Relaxed structures from a DFT study of Zn at the Σ13 (510)[001] symmetric tilt grain boundary in bcc Mo

They can include metastable forms and reference structures, such as a clean host or a free molecule. Learned potentials proposed many of the starting structures, and made any amorphous part.

A periodic cell (125 Mo and 1 Zn atoms), relaxed in r2SCAN with the first 18 atoms held:
126
Lattice="4.7262 8.0329 0 -4.7262 8.0329 0 0 0 26.3832" pbc="T T T"
Mo -3.151 6.823 0
Mo 0 6.823 0
Mo 3.151 6.823 0
Mo -3.151 9.971 0
Mo 0 9.97 0
Mo 3.151 9.97 0
Mo 0 3.778 1.269
Mo -1.575 11.81 1.269
Mo 1.575 11.81 1.269
Mo 0 0.577 1.606
Mo -1.575 8.61 1.606
Mo 1.575 8.61 1.606
Mo 0 0.577 24.777
Mo -1.575 8.61 24.777
Mo 1.575 8.61 24.777
Mo 0 3.778 25.114
Mo -1.575 11.81 25.114
Mo 1.575 11.81 25.114
Mo -1.575 5.631 2.203
Mo 1.576 5.632 2.195
Mo 0 13.664 2.201
Mo -3.15 10.5 2.985
Mo 0 10.496 2.979
Mo 3.15 10.496 2.979
Mo -3.15 7.415 3.452
Mo 0 7.414 3.462
Mo 3.152 7.414 3.462
Mo 0.002 4.352 4.176
Mo -1.576 12.386 4.176
Mo 1.576 12.386 4.177
Mo 0.002 1.232 4.745
Mo -1.576 9.265 4.745
Mo 1.577 9.265 4.748
Mo -1.573 6.19 5.341
Mo 1.575 6.189 5.331
Mo 0 14.223 5.34
Mo -1.575 3.093 5.998
Mo 1.575 3.104 6.02
Mo -0.001 11.126 5.998
Mo -3.151 8.049 6.597
Mo -0.002 8.044 6.607
Mo 3.151 8.044 6.607
Mo 0.002 4.956 7.206
Mo -1.578 12.99 7.206
Mo 1.576 12.99 7.211
Mo 0.002 1.863 7.869
Mo -1.579 9.897 7.869
Mo 1.574 9.9 7.876
Mo 1.576 6.821 8.445
Mo 0.006 14.859 8.45
Mo -1.581 6.825 8.45
Mo -1.574 3.699 9.035
Mo -0.003 11.732 9.034
Mo 1.574 3.706 9.11
Mo -0.003 8.68 9.749
Mo 3.152 8.682 9.749
Mo -3.152 8.667 9.755
Mo -3.153 5.57 10.224
Mo -0.028 5.619 10.2
Mo 3.175 5.622 10.197
Mo 0.004 2.388 11.003
Mo -1.584 10.421 11
Mo 1.572 10.441 11.017
Mo -1.583 7.449 11.588
Mo 1.576 7.438 11.568
Mo 0.01 15.483 11.589
Zn 1.577 4.333 11.827
Mo -1.553 4.235 11.933
Mo -0.035 12.27 11.931
Mo -3.149 6.062 13.188
Mo 0.011 6.089 13.176
Mo 3.144 6.093 13.176
Mo -3.15 9.175 13.176
Mo 0.003 9.24 13.204
Mo 3.15 9.241 13.202
Mo 1.581 4.189 14.374
Mo -1.58 4.236 14.455
Mo 0.02 12.268 14.454
Mo -1.577 7.432 14.79
Mo 1.579 7.423 14.777
Mo 0.012 15.464 14.791
Mo 0.009 2.384 15.367
Mo -1.574 10.418 15.366
Mo 1.581 10.408 15.377
Mo 0.022 5.527 16.137
Mo 3.137 5.528 16.135
Mo -3.147 5.555 16.167
Mo -3.147 8.638 16.641
Mo 0.005 8.624 16.633
Mo 3.153 8.624 16.634
Mo 1.578 3.665 17.339
Mo -1.572 3.665 17.351
Mo 0.003 11.697 17.351
Mo -1.57 6.791 17.923
Mo 1.578 6.785 17.916
Mo 0.001 14.823 17.923
Mo 0.003 1.831 18.511
Mo -1.573 9.865 18.511
Mo 1.578 9.864 18.513
Mo 0.002 4.93 19.166
Mo -1.573 12.964 19.166
Mo 1.578 12.963 19.174
Mo -3.148 8.015 19.778
Mo 0.003 8.016 19.777
Mo 3.153 8.017 19.778
Mo -1.573 3.071 20.386
Mo 1.578 3.069 20.384
Mo 0.003 11.104 20.386
Mo -1.572 6.17 21.046
Mo 1.579 6.168 21.044
Mo 0.003 14.202 21.046
Mo 0.002 1.213 21.637
Mo -1.573 9.246 21.636
Mo 1.578 9.245 21.636
Mo 0.002 4.338 22.206
Mo -1.574 12.37 22.204
Mo 1.577 12.37 22.206
Mo -3.149 7.405 22.923
Mo 0.001 7.404 22.924
Mo 3.152 7.404 22.923
Mo -3.149 10.489 23.403
Mo 0.002 10.488 23.404
Mo 3.152 10.487 23.403
Mo -1.575 5.628 24.184
Mo 1.577 5.627 24.184
Mo 0 13.66 24.184

A periodic cell (126 Mo and 1 Zn atoms), relaxed in r2SCAN with the first 18 atoms held:
127
Lattice="4.7262 8.0329 0 -4.7262 8.0329 0 0 0 26.3832" pbc="T T T"
Mo -3.151 6.823 0
Mo 0 6.823 0
Mo 3.151 6.823 0
Mo -3.151 9.971 0
Mo 0 9.97 0
Mo 3.151 9.97 0
Mo 0 3.778 1.269
Mo -1.575 11.81 1.269
Mo 1.575 11.81 1.269
Mo 0 0.577 1.606
Mo -1.575 8.61 1.606
Mo 1.575 8.61 1.606
Mo 0 0.577 24.777
Mo -1.575 8.61 24.777
Mo 1.575 8.61 24.777
Mo 0 3.778 25.114
Mo -1.575 11.81 25.114
Mo 1.575 11.81 25.114
Mo -1.576 5.632 2.176
Mo 1.574 5.632 2.176
Mo -0.001 13.664 2.179
Mo -3.151 10.493 2.963
Mo -0.001 10.493 2.966
Mo 3.15 10.493 2.964
Mo -3.151 7.409 3.437
Mo 0 7.41 3.438
Mo 3.15 7.409 3.438
Mo -0.001 4.351 4.151
Mo -1.575 12.383 4.151
Mo 1.573 12.383 4.151
Mo -0.001 1.223 4.71
Mo -1.575 9.26 4.72
Mo 1.573 9.26 4.72
Mo -1.578 6.187 5.303
Mo 1.575 6.187 5.303
Mo -0.001 14.217 5.304
Mo -1.58 3.091 5.956
Mo 1.576 3.09 5.955
Mo -0.002 11.125 5.966
Mo -3.151 8.038 6.566
Mo -0.002 8.039 6.568
Mo 3.147 8.038 6.566
Mo -0.003 4.959 7.17
Mo -1.577 12.989 7.172
Mo 1.572 12.989 7.172
Mo -0.004 1.85 7.781
Mo -1.577 9.888 7.826
Mo 1.57 9.888 7.826
Mo -1.577 6.815 8.416
Mo 1.571 6.816 8.416
Mo -0.003 14.85 8.413
Mo -1.583 3.696 8.96
Mo 1.577 3.696 8.958
Mo -0.003 11.728 8.994
Mo -3.142 8.657 9.695
Mo -0.003 8.658 9.713
Mo 3.137 8.657 9.696
Mo -3.169 5.596 10.181
Mo -0.004 5.589 10.185
Mo 3.163 5.598 10.18
Mo -0.004 2.419 10.767
Mo -1.572 10.44 10.951
Mo 1.562 10.443 10.952
Mo -1.568 7.446 11.569
Mo 1.567 7.448 11.568
Mo -0.001 15.509 11.564
Mo -1.658 4.315 11.849
Mo 1.648 4.32 11.842
Mo -0.01 12.287 11.92
Zn 0.001 2.987 13.191
Mo -3.168 6.092 13.192
Mo 0.001 6.053 13.192
Mo 3.171 6.092 13.192
Mo -3.033 9.166 13.205
Mo 3.032 9.166 13.202
Mo -0.001 9.26 13.19
Mo -1.647 4.317 14.541
Mo 1.659 4.316 14.535
Mo 0.01 12.287 14.465
Mo -1.562 7.445 14.816
Mo 1.571 7.445 14.816
Mo 0.005 15.507 14.822
Mo -1.561 10.44 15.431
Mo 1.572 10.438 15.433
Mo 0.005 2.417 15.615
Mo -3.162 5.594 16.204
Mo 0.004 5.587 16.199
Mo 3.17 5.593 16.203
Mo -3.135 8.654 16.689
Mo 0.004 8.654 16.671
Mo 3.144 8.653 16.689
Mo -1.576 3.693 17.426
Mo 1.584 3.693 17.424
Mo 0.004 11.725 17.391
Mo -1.571 6.815 17.969
Mo 1.578 6.814 17.968
Mo 0.003 14.85 17.972
Mo 0.003 1.849 18.602
Mo -1.571 9.886 18.558
Mo 1.576 9.887 18.558
Mo 0.003 4.957 19.213
Mo -1.572 12.987 19.211
Mo 1.577 12.987 19.212
Mo -3.146 8.036 19.819
Mo 0.004 8.037 19.816
Mo 3.152 8.036 19.818
Mo -1.574 3.088 20.429
Mo 1.582 3.088 20.429
Mo 0.004 11.123 20.419
Mo -1.573 6.185 21.081
Mo 1.579 6.185 21.081
Mo 0.003 14.215 21.08
Mo 0.003 1.22 21.673
Mo -1.572 9.257 21.663
Mo 1.577 9.257 21.663
Mo 0.002 4.35 22.232
Mo -1.572 12.382 22.232
Mo 1.577 12.382 22.233
Mo -3.148 7.409 22.947
Mo 0.002 7.41 22.947
Mo 3.152 7.409 22.946
Mo -3.148 10.493 23.42
Mo 0.002 10.493 23.417
Mo 3.152 10.492 23.42
Mo -1.574 5.632 24.207
Mo 1.576 5.632 24.208
Mo 0.001 13.664 24.206

A periodic cell (125 Mo and 1 Zn atoms), relaxed in r2SCAN with the first 18 atoms held:
126
Lattice="4.7262 8.0329 0 -4.7262 8.0329 0 0 0 26.3832" pbc="T T T"
Mo -3.151 6.823 0
Mo 0 6.823 0
Mo 3.151 6.823 0
Mo -3.151 9.971 0
Mo 0 9.97 0
Mo 3.151 9.97 0
Mo 0 3.778 1.269
Mo -1.575 11.81 1.269
Mo 1.575 11.81 1.269
Mo 0 0.577 1.606
Mo -1.575 8.61 1.606
Mo 1.575 8.61 1.606
Mo 0 0.577 24.777
Mo -1.575 8.61 24.777
Mo 1.575 8.61 24.777
Mo 0 3.778 25.114
Mo -1.575 11.81 25.114
Mo 1.575 11.81 25.114
Mo -1.575 5.63 2.201
Mo 1.575 5.63 2.201
Mo -0.001 13.664 2.201
Mo -3.153 10.495 2.983
Mo -0.001 10.495 2.982
Mo 3.151 10.495 2.982
Mo -3.151 7.411 3.463
Mo 0 7.41 3.459
Mo 3.15 7.411 3.463
Mo -0.001 4.349 4.185
Mo -1.577 12.381 4.178
Mo 1.574 12.381 4.177
Mo -0.001 1.226 4.744
Mo -1.577 9.259 4.75
Mo 1.575 9.259 4.75
Mo -1.576 6.184 5.342
Mo 1.571 6.183 5.342
Mo -0.002 14.217 5.34
Mo -1.577 3.088 6.005
Mo 1.569 3.088 6.006
Mo -0.003 11.12 6.002
Mo -3.152 8.036 6.611
Mo -0.003 8.034 6.605
Mo 3.146 8.036 6.611
Mo -0.003 4.958 7.241
Mo -1.58 12.982 7.212
Mo 1.574 12.982 7.212
Mo -0.004 1.857 7.866
Mo -1.579 9.885 7.875
Mo 1.571 9.885 7.875
Mo -1.574 6.809 8.465
Mo 1.566 6.808 8.464
Mo -0.005 14.844 8.465
Mo -1.582 3.693 9.047
Mo 1.572 3.693 9.047
Mo -0.005 11.727 9.037
Mo -3.157 8.664 9.749
Mo -0.005 8.653 9.749
Mo 3.148 8.665 9.75
Mo -3.159 5.576 10.223
Mo 3.146 5.578 10.222
Mo -0.006 5.582 10.313
Mo -0.008 2.388 11.012
Mo -1.581 10.436 10.998
Mo 1.562 10.438 10.998
Mo -1.59 7.475 11.587
Mo 1.586 7.475 11.584
Mo -0.002 15.486 11.593
Mo -1.594 4.233 11.947
Mo 1.571 4.234 11.943
Mo -0.014 12.284 11.932
Mo -3.145 6.093 13.192
Zn 0.002 6.06 13.192
Mo 3.145 6.093 13.192
Mo -3.161 9.228 13.192
Mo -0.001 9.158 13.189
Mo 3.159 9.228 13.191
Mo -1.57 4.233 14.441
Mo 1.594 4.234 14.439
Mo 0.015 12.283 14.452
Mo -1.582 7.474 14.799
Mo 1.593 7.476 14.798
Mo 0.006 15.486 14.791
Mo 0.009 2.388 15.37
Mo -1.562 10.437 15.384
Mo 1.581 10.436 15.386
Mo 0.007 5.582 16.07
Mo -3.146 5.576 16.162
Mo 3.16 5.576 16.161
Mo -3.148 8.663 16.633
Mo 0.005 8.653 16.634
Mo 3.159 8.663 16.634
Mo -1.571 3.692 17.337
Mo 1.583 3.692 17.337
Mo 0.006 11.726 17.346
Mo -1.565 6.809 17.92
Mo 1.575 6.81 17.92
Mo 0.005 14.845 17.92
Mo 0.005 1.858 18.517
Mo -1.57 9.885 18.507
Mo 1.58 9.886 18.509
Mo 0.004 4.958 19.141
Mo -1.573 12.982 19.171
Mo 1.582 12.982 19.172
Mo -3.144 8.036 19.773
Mo 0.005 8.034 19.778
Mo 3.154 8.035 19.773
Mo -1.569 3.087 20.378
Mo 1.577 3.087 20.378
Mo 0.004 11.12 20.383
Mo -1.57 6.183 21.042
Mo 1.577 6.183 21.042
Mo 0.004 14.217 21.044
Mo 0.003 1.224 21.639
Mo -1.572 9.258 21.632
Mo 1.579 9.258 21.633
Mo 0.004 4.349 22.198
Mo -1.572 12.382 22.206
Mo 1.579 12.381 22.206
Mo -3.148 7.412 22.921
Mo 0.003 7.411 22.925
Mo 3.153 7.412 22.92
Mo -3.15 10.495 23.401
Mo 0.002 10.495 23.401
Mo 3.154 10.495 23.401
Mo -1.573 5.63 24.182
Mo 1.577 5.63 24.181
Mo 0.001 13.664 24.183

A periodic cell (125 Mo and 1 Zn atoms), relaxed in r2SCAN with the first 18 atoms held:
126
Lattice="4.7262 8.0329 0 -4.7262 8.0329 0 0 0 26.3832" pbc="T T T"
Mo -3.151 6.823 0
Mo 0 6.823 0
Mo 3.151 6.823 0
Mo -3.151 9.971 0
Mo 0 9.97 0
Mo 3.151 9.97 0
Mo 0 3.778 1.269
Mo -1.575 11.81 1.269
Mo 1.575 11.81 1.269
Mo 0 0.577 1.606
Mo -1.575 8.61 1.606
Mo 1.575 8.61 1.606
Mo 0 0.577 24.777
Mo -1.575 8.61 24.777
Mo 1.575 8.61 24.777
Mo 0 3.778 25.114
Mo -1.575 11.81 25.114
Mo 1.575 11.81 25.114
Mo -1.575 5.63 2.202
Mo 1.573 5.63 2.202
Mo -0.001 13.665 2.199
Mo -3.155 10.495 2.981
Mo -0.001 10.497 2.982
Mo 3.152 10.495 2.981
Mo -3.15 7.413 3.463
Mo -0.001 7.413 3.452
Mo 3.149 7.413 3.462
Mo -0.001 4.358 4.192
Mo -1.578 12.382 4.176
Mo 1.576 12.381 4.176
Mo -0.002 1.235 4.742
Mo -1.577 9.262 4.75
Mo 1.574 9.261 4.75
Mo -1.573 6.184 5.334
Mo 1.57 6.184 5.334
Mo -0.002 14.22 5.34
Mo -1.578 3.091 6
Mo 1.571 3.092 6
Mo -0.003 11.126 6.002
Mo -3.158 8.044 6.601
Mo -0.003 8.034 6.592
Mo 3.153 8.043 6.601
Mo -1.577 12.987 7.205
Mo 1.571 12.988 7.205
Mo -0.003 4.96 7.271
Mo -0.004 1.85 7.877
Mo -1.578 9.901 7.869
Mo 1.571 9.901 7.868
Mo -1.602 6.838 8.418
Mo 1.593 6.838 8.418
Mo -0.004 14.84 8.454
Mo -1.589 3.684 9.035
Mo 1.58 3.685 9.035
Mo -0.004 11.718 9.04
Mo -0.004 8.622 9.745
Mo -3.158 8.654 9.732
Mo 3.15 8.654 9.733
Mo -3.139 5.577 10.211
Mo 3.13 5.578 10.211
Zn -0.006 5.694 10.227
Mo -0.007 2.376 10.995
Mo -1.583 10.43 11.013
Mo 1.57 10.43 11.013
Mo -1.598 7.484 11.599
Mo 1.595 7.483 11.598
Mo -0.001 15.488 11.586
Mo -1.564 4.226 11.892
Mo 1.545 4.225 11.89
Mo -0.012 12.271 11.933
Mo 0.001 6.055 13.109
Mo -3.15 6.085 13.177
Mo 3.154 6.086 13.177
Mo -3.149 9.234 13.197
Mo 0 9.228 13.222
Mo 3.149 9.233 13.197
Mo -1.582 4.22 14.412
Mo 1.605 4.22 14.409
Mo 0.013 12.274 14.451
Mo -1.564 7.42 14.787
Mo 1.575 7.421 14.787
Mo 0.006 15.474 14.792
Mo 0.009 2.394 15.378
Mo -1.563 10.41 15.384
Mo 1.581 10.41 15.385
Mo -3.142 5.553 16.149
Mo 0.007 5.553 16.126
Mo 3.154 5.552 16.148
Mo -3.146 8.637 16.633
Mo 0.005 8.633 16.634
Mo 3.156 8.637 16.633
Mo -1.569 3.672 17.343
Mo 1.58 3.673 17.342
Mo 0.005 11.703 17.353
Mo -1.569 6.792 17.919
Mo 1.579 6.791 17.919
Mo 0.005 14.828 17.921
Mo 0.004 1.837 18.514
Mo -1.571 9.868 18.512
Mo 1.58 9.869 18.513
Mo 0.004 4.935 19.162
Mo -1.572 12.967 19.168
Mo 1.58 12.967 19.169
Mo -3.147 8.02 19.777
Mo 0.004 8.02 19.778
Mo 3.155 8.02 19.776
Mo -1.57 3.074 20.383
Mo 1.579 3.074 20.383
Mo 0.004 11.107 20.385
Mo -1.571 6.171 21.044
Mo 1.579 6.171 21.044
Mo 0.004 14.204 21.045
Mo 0.004 1.215 21.637
Mo -1.572 9.248 21.636
Mo 1.579 9.248 21.636
Mo 0.003 4.339 22.203
Mo -1.573 12.372 22.206
Mo 1.579 12.373 22.206
Mo -3.148 7.405 22.924
Mo 0.002 7.405 22.923
Mo 3.153 7.405 22.923
Mo -3.149 10.489 23.403
Mo 0.002 10.488 23.403
Mo 3.153 10.489 23.403
Mo -1.574 5.628 24.183
Mo 1.577 5.627 24.183
Mo 0.001 13.661 24.183

A periodic cell (125 Mo and 1 Zn atoms), relaxed in r2SCAN with the first 18 atoms held:
126
Lattice="4.7262 8.0329 0 -4.7262 8.0329 0 0 0 26.3832" pbc="T T T"
Mo -3.151 6.823 0
Mo 0 6.823 0
Mo 3.151 6.823 0
Mo -3.151 9.971 0
Mo 0 9.97 0
Mo 3.151 9.97 0
Mo 0 3.778 1.269
Mo -1.575 11.81 1.269
Mo 1.575 11.81 1.269
Mo 0 0.577 1.606
Mo -1.575 8.61 1.606
Mo 1.575 8.61 1.606
Mo 0 0.577 24.777
Mo -1.575 8.61 24.777
Mo 1.575 8.61 24.777
Mo 0 3.778 25.114
Mo -1.575 11.81 25.114
Mo 1.575 11.81 25.114
Mo -1.576 5.63 2.197
Mo 1.575 5.629 2.198
Mo -0.001 13.662 2.196
Mo -3.152 10.494 2.979
Mo -0.001 10.493 2.979
Mo 3.15 10.494 2.979
Mo -3.151 7.41 3.455
Mo 0 7.41 3.459
Mo 3.151 7.41 3.455
Mo -0.001 4.347 4.173
Mo -1.576 12.38 4.175
Mo 1.575 12.38 4.176
Mo -0.001 1.23 4.75
Mo -1.576 9.257 4.741
Mo 1.575 9.258 4.741
Mo -1.576 6.181 5.337
Mo 1.573 6.182 5.337
Mo -0.001 14.216 5.332
Mo -1.578 3.087 5.993
Mo 1.575 3.087 5.992
Mo -0.002 11.118 6.001
Mo -3.155 8.03 6.589
Mo -0.002 8.036 6.599
Mo 3.151 8.029 6.589
Mo -0.002 4.947 7.203
Mo -1.576 12.979 7.206
Mo 1.573 12.98 7.206
Mo -0.003 1.858 7.879
Mo -1.579 9.888 7.862
Mo 1.573 9.889 7.862
Mo -1.577 6.817 8.448
Mo 1.571 6.816 8.448
Mo -0.003 14.836 8.45
Mo -1.582 3.692 9.032
Mo 1.576 3.692 9.032
Mo -0.003 11.72 9.033
Mo -3.137 8.633 9.697
Mo 3.133 8.633 9.697
Mo -0.003 8.672 9.747
Mo -3.157 5.573 10.226
Mo -0.004 5.603 10.199
Mo 3.147 5.573 10.226
Mo -1.623 10.443 11.002
Mo 1.61 10.442 11.002
Zn -0.006 2.242 11.091
Mo -1.575 7.468 11.583
Mo 1.575 7.468 11.584
Mo 0.001 15.538 11.585
Mo -1.548 4.275 11.899
Mo 1.527 4.273 11.903
Mo -0.01 12.276 11.921
Mo -3.156 6.097 13.188
Mo 0.003 6.104 13.181
Mo 3.162 6.097 13.187
Mo 0.001 9.247 13.21
Mo -3.138 9.24 13.294
Mo 3.14 9.24 13.294
Mo -1.581 4.26 14.421
Mo 1.608 4.261 14.422
Mo 0.013 12.297 14.452
Mo -1.567 7.455 14.793
Mo 1.582 7.454 14.793
Mo 0.007 15.484 14.815
Mo 0.01 2.409 15.371
Mo -1.563 10.437 15.384
Mo 1.583 10.436 15.384
Mo -3.143 5.572 16.164
Mo 0.008 5.561 16.154
Mo 3.159 5.572 16.164
Mo -3.145 8.655 16.647
Mo 0.006 8.651 16.643
Mo 3.159 8.655 16.647
Mo -1.567 3.684 17.346
Mo 1.581 3.684 17.347
Mo 0.007 11.715 17.359
Mo -1.569 6.805 17.928
Mo 1.58 6.805 17.928
Mo 0.005 14.84 17.934
Mo 0.006 1.85 18.519
Mo -1.57 9.882 18.521
Mo 1.581 9.881 18.521
Mo 0.005 4.944 19.176
Mo -1.57 12.978 19.177
Mo 1.582 12.978 19.177
Mo -3.146 8.03 19.786
Mo 0.005 8.029 19.785
Mo 3.155 8.03 19.786
Mo -1.57 3.083 20.388
Mo 1.58 3.083 20.389
Mo 0.005 11.115 20.392
Mo -1.571 6.179 21.05
Mo 1.58 6.179 21.05
Mo 0.005 14.213 21.052
Mo 0.004 1.222 21.641
Mo -1.571 9.254 21.641
Mo 1.58 9.254 21.641
Mo 0.004 4.345 22.21
Mo -1.572 12.378 22.209
Mo 1.579 12.379 22.209
Mo -3.148 7.409 22.928
Mo 0.003 7.408 22.927
Mo 3.153 7.409 22.928
Mo -3.148 10.492 23.405
Mo 0.003 10.492 23.406
Mo 3.153 10.493 23.405
Mo -1.574 5.629 24.188
Mo 1.577 5.629 24.188
Mo 0.002 13.663 24.189

A periodic cell (125 Mo and 1 Zn atoms), relaxed in r2SCAN with the first 18 atoms held:
126
Lattice="4.7262 8.0329 0 -4.7262 8.0329 0 0 0 26.3832" pbc="T T T"
Mo -3.151 6.823 0
Mo 0 6.823 0
Mo 3.151 6.823 0
Mo -3.151 9.971 0
Mo 0 9.97 0
Mo 3.151 9.97 0
Mo 0 3.778 1.269
Mo -1.575 11.81 1.269
Mo 1.575 11.81 1.269
Mo 0 0.577 1.606
Mo -1.575 8.61 1.606
Mo 1.575 8.61 1.606
Mo 0 0.577 24.777
Mo -1.575 8.61 24.777
Mo 1.575 8.61 24.777
Mo 0 3.778 25.114
Mo -1.575 11.81 25.114
Mo 1.575 11.81 25.114
Mo -1.576 5.631 2.189
Mo 1.574 5.631 2.191
Mo -0.001 13.664 2.19
Mo -3.152 10.493 2.973
Mo -0.002 10.494 2.976
Mo 3.149 10.494 2.976
Mo -3.152 7.41 3.453
Mo -0.001 7.41 3.451
Mo 3.149 7.41 3.45
Mo -0.003 4.349 4.168
Mo -1.577 12.382 4.168
Mo 1.573 12.381 4.166
Mo -0.003 1.225 4.735
Mo -1.577 9.258 4.735
Mo 1.573 9.258 4.738
Mo -1.578 6.183 5.325
Mo 1.573 6.185 5.327
Mo -0.003 14.216 5.325
Mo -1.58 3.09 5.99
Mo 1.571 3.089 5.981
Mo -0.004 11.122 5.989
Mo -3.155 8.037 6.592
Mo -0.004 8.035 6.588
Mo 3.146 8.035 6.587
Mo -0.004 4.953 7.199
Mo -1.58 12.986 7.199
Mo 1.571 12.986 7.195
Mo -0.007 1.856 7.843
Mo -1.579 9.89 7.843
Mo 1.57 9.89 7.859
Mo -1.578 6.809 8.437
Mo -0.007 14.842 8.438
Mo 1.57 6.815 8.45
Mo -1.582 3.694 9.024
Mo 1.57 3.688 9.007
Mo -0.004 11.727 9.022
Mo -3.156 8.648 9.713
Mo -0.002 8.664 9.72
Mo 3.142 8.664 9.72
Mo -3.158 5.572 10.211
Mo -0.005 5.579 10.216
Mo 3.14 5.579 10.216
Mo -0.017 2.405 10.947
Mo -1.579 10.44 10.947
Mo 1.566 10.434 10.999
Mo -1.559 7.467 11.56
Mo 1.574 7.47 11.597
Mo -0.019 15.499 11.561
Mo -1.594 4.254 11.934
Mo 1.56 4.266 11.917
Mo -0.01 12.286 11.931
Mo -0.006 6.091 13.192
Mo 3.161 6.089 13.192
Mo -3.15 6.157 13.193
Mo -0.049 9.228 13.19
Mo 3.2 9.225 13.193
Zn -3.148 9.351 13.191
Mo -1.564 4.253 14.452
Mo 1.591 4.267 14.47
Mo 0.018 12.287 14.453
Mo -1.551 7.467 14.823
Mo 1.583 7.471 14.786
Mo -0.011 15.5 14.823
Mo 0.004 2.406 15.435
Mo -1.558 10.439 15.437
Mo 1.586 10.435 15.385
Mo -3.142 5.571 16.172
Mo 0.011 5.579 16.169
Mo 3.157 5.579 16.169
Mo -3.144 8.647 16.669
Mo 0.01 8.663 16.663
Mo 3.154 8.664 16.663
Mo -1.568 3.695 17.361
Mo 1.583 3.688 17.377
Mo 0.009 11.727 17.362
Mo -1.567 6.811 17.947
Mo 1.582 6.817 17.934
Mo 0.004 14.843 17.947
Mo 0.005 1.858 18.54
Mo -1.568 9.89 18.541
Mo 1.582 9.891 18.524
Mo 0.006 4.953 19.184
Mo -1.57 12.986 19.184
Mo 1.581 12.986 19.188
Mo -3.145 8.037 19.791
Mo 0.006 8.035 19.796
Mo 3.156 8.035 19.797
Mo -1.57 3.09 20.395
Mo 1.581 3.089 20.404
Mo 0.006 11.123 20.395
Mo -1.57 6.182 21.059
Mo 1.581 6.184 21.057
Mo 0.005 14.215 21.059
Mo 0.004 1.224 21.648
Mo -1.57 9.257 21.648
Mo 1.58 9.257 21.645
Mo 0.004 4.35 22.215
Mo -1.571 12.382 22.215
Mo 1.58 12.382 22.217
Mo -3.148 7.411 22.931
Mo 0.003 7.411 22.933
Mo 3.154 7.411 22.934
Mo -3.147 10.494 23.411
Mo 0.003 10.494 23.407
Mo 3.154 10.495 23.407
Mo -1.574 5.631 24.195
Mo 1.577 5.63 24.193
Mo 0.001 13.664 24.194

A slab (125 Mo and 1 Zn atoms), relaxed in r2SCAN with the first 18 atoms held:
126
Lattice="4.7262 8.0329 0 -4.7262 8.0329 0 0 0 38.15" pbc="T T F"
Mo -0.001 0.581 16.855
Mo -1.576 8.614 16.855
Mo 1.574 8.614 16.855
Mo -0.001 3.778 17.191
Mo -1.576 11.811 17.191
Mo 1.574 11.811 17.191
Mo -3.152 6.834 18.464
Mo -0.001 6.834 18.464
Mo 3.15 6.834 18.464
Mo -3.152 9.975 18.459
Mo -0.001 9.975 18.459
Mo 3.15 9.975 18.459
Mo -0.001 3.777 19.731
Mo -1.576 11.81 19.731
Mo 1.574 11.81 19.731
Mo -0.001 0.579 20.065
Mo -1.576 8.612 20.065
Mo 1.574 8.612 20.065
Mo -1.576 4.219 6.505
Mo 1.575 4.22 6.506
Mo -0.001 12.252 6.505
Mo -1.575 7.398 7.108
Mo 1.575 7.394 7.108
Mo -0.002 15.43 7.108
Mo -0.001 2.528 7.527
Mo -1.576 10.561 7.527
Mo 1.575 10.561 7.527
Mo -3.152 5.579 8.118
Mo -0.001 5.579 8.119
Mo 3.15 5.579 8.119
Mo -3.152 8.633 8.733
Mo -0.001 8.633 8.734
Mo 3.15 8.633 8.734
Mo -1.576 3.691 9.407
Mo 1.575 3.691 9.407
Mo -0.001 11.724 9.407
Mo -1.576 6.795 10.054
Mo 1.575 6.795 10.054
Mo -0.001 14.828 10.054
Mo -0.001 1.84 10.616
Mo -1.576 9.873 10.616
Mo 1.575 9.873 10.616
Mo -0.001 4.947 11.226
Mo -1.576 12.98 11.226
Mo 1.575 12.98 11.226
Mo -3.152 8.029 11.87
Mo -0.001 8.029 11.87
Mo 3.15 8.029 11.87
Mo -1.576 3.088 12.464
Mo 1.575 3.088 12.464
Mo -0.001 11.121 12.464
Mo -1.576 6.18 13.141
Mo 1.575 6.181 13.14
Mo -0.001 14.213 13.141
Mo -0.001 1.228 13.719
Mo -1.576 9.261 13.719
Mo 1.575 9.26 13.719
Mo -0.001 4.349 14.28
Mo -1.576 12.382 14.28
Mo 1.574 12.382 14.279
Mo -3.152 7.412 15.007
Mo -0.001 7.412 15.007
Mo 3.15 7.412 15.007
Mo -3.152 10.495 15.479
Mo -0.001 10.495 15.478
Mo 3.15 10.495 15.479
Mo -1.576 5.632 16.269
Mo 1.575 5.632 16.269
Mo -0.001 13.665 16.269
Mo -1.576 5.631 20.656
Mo 1.574 5.63 20.655
Mo -0.002 13.664 20.656
Mo -3.152 10.497 21.433
Mo -0.002 10.498 21.439
Mo 3.151 10.498 21.439
Mo -3.152 7.412 21.915
Mo -0.001 7.411 21.908
Mo 3.15 7.411 21.908
Mo -0.001 4.351 22.644
Mo -1.576 12.384 22.644
Mo 1.574 12.383 22.634
Mo 0 1.227 23.197
Mo -1.577 9.26 23.197
Mo 1.574 9.26 23.196
Mo -1.577 6.184 23.793
Mo 1.574 6.186 23.795
Mo 0 14.217 23.793
Mo -1.575 3.096 24.467
Mo 1.574 3.097 24.454
Mo -0.002 11.129 24.467
Mo -0.001 8.029 25.034
Mo 3.15 8.029 25.034
Mo -3.152 8.038 25.058
Mo 0 4.948 25.688
Mo -1.577 12.981 25.688
Mo 1.574 12.988 25.668
Mo -0.002 1.854 26.294
Mo -1.575 9.887 26.294
Mo 1.574 9.889 26.301
Mo -1.576 6.8 26.907
Mo 1.574 6.804 26.919
Mo -0.001 14.833 26.907
Mo -1.584 3.704 27.537
Mo 1.574 3.696 27.537
Mo 0.007 11.737 27.537
Mo -0.002 8.651 28.111
Mo 3.151 8.651 28.111
Mo -3.152 8.654 28.157
Mo -3.152 5.542 28.734
Mo 0.004 5.549 28.744
Mo 3.144 5.549 28.744
Mo -0.027 2.473 29.405
Mo -1.55 10.506 29.405
Mo 1.574 10.474 29.452
Mo -1.565 7.428 30.012
Mo 1.575 7.415 30.048
Mo -0.012 15.461 30.012
Mo -1.589 4.397 30.613
Mo 0.012 12.43 30.613
Mo 1.574 4.335 30.652
Mo -0.081 9.285 31.045
Mo 3.229 9.285 31.045
Zn -3.152 9.296 31.206
Mo 0.028 6.051 31.63
Mo 3.121 6.051 31.63
Mo -3.152 6.184 31.61
